Relaxed point defects in YZr5N4 (C2/m)

Each is one defect in a periodic cell, named by the atoms that it adds and removes. Nearby atoms may have rearranged, and its site needn't be the most stable one. Unless it was free, the lattice is the bulk crystal's, which may come from another functional.

One interstitial Cl atom (ClN32Y8Zr40), relaxed in r2SCAN with the lattice free:
81
Lattice="1.67 -6.6395 -6.5038 -1.67 -6.6395 6.5038 -14.1459 0 -0.0042" pbc="T T T"
N -10.19 -6.665 -5.957
Zr -7.944 -6.658 -5.532
N -12.837 -8.314 -4.774
N -5.749 -6.659 -4.776
N -12.871 -4.995 -4.776
Zr -10.512 -5.052 -4.488
Zr -10.585 -8.317 -4.431
Zr -3.494 -6.665 -4.44
Zr -6.222 -8.321 -3.257
Zr 0.787 -6.643 -3.275
Zr -6.184 -5.005 -3.261
Cl -11.223 -3.342 -2.769
Zr -8.921 -9.981 -2.066
Zr -1.875 -8.325 -2.075
Zr -8.899 -6.668 -2.079
Zr -1.922 -4.995 -2.061
Zr -8.753 -3.342 -2.033
N -6.679 -9.981 -1.728
N 0.399 -8.318 -1.733
N -6.658 -6.663 -1.727
N 0.38 -4.998 -1.729
N -6.623 -3.342 -1.7
Zr -11.544 -11.644 -0.999
Zr -4.484 -9.981 -1.007
Zr -11.544 -8.318 -0.999
Zr -4.483 -6.662 -0.986
Zr -4.483 -3.342 -0.962
Zr -11.547 -5.044 -0.913
Zr -11.547 -1.639 -0.913
N -9.319 -11.638 -0.581
N -2.264 -9.981 -0.59
N -9.319 -8.324 -0.581
N -2.267 -6.659 -0.576
N -9.312 -4.994 -0.566
N -9.312 -1.689 -0.566
N -2.276 -3.342 -0.546
Y -7.046 -11.635 0
Y -14.141 -9.981 0.003
Y -7.046 -8.327 0
Y -0.002 -6.664 -0.008
Y -7.039 -5.014 0.02
Y 0.001 -3.342 -0.005
Y -7.039 -1.669 0.02
Y -0.002 -0.02 -0.008
N -11.84 -9.981 0.539
N -11.86 -6.657 0.547
N -4.78 -11.638 0.567
N -4.78 -8.324 0.567
N -4.771 -5.002 0.579
N -11.848 -3.342 0.567
N -4.771 -1.681 0.579
Zr -2.585 -11.646 0.933
Zr -2.585 -8.316 0.933
Zr -9.618 -9.981 0.979
Zr -9.614 -6.664 0.972
Zr -2.563 -4.998 0.979
Zr -9.622 -3.342 0.99
Zr -2.563 -1.685 0.98
N -7.409 -9.981 1.729
N -14.541 -8.328 1.728
N -7.419 -6.664 1.728
N -14.507 -5.009 1.73
N -7.424 -3.342 1.733
Zr -12.182 -8.271 2.016
Zr -5.141 -9.981 2.068
Zr -5.164 -6.658 2.063
Zr -12.255 -5.006 2.073
Zr -5.178 -3.342 2.08
Zr -1.245 -9.981 3.152
Zr -7.854 -8.318 3.243
Zr -0.883 -6.68 3.229
Zr -7.892 -5.002 3.247
Zr -14.977 -3.342 3.245
Zr -3.592 -8.328 4.443
Zr -10.569 -6.655 4.424
Zr -3.545 -4.997 4.429
N -1.29 -8.325 4.775
N -8.327 -6.66 4.777
N -1.271 -5.005 4.771
Zr -6.153 -6.661 5.518
N -3.937 -6.664 5.928
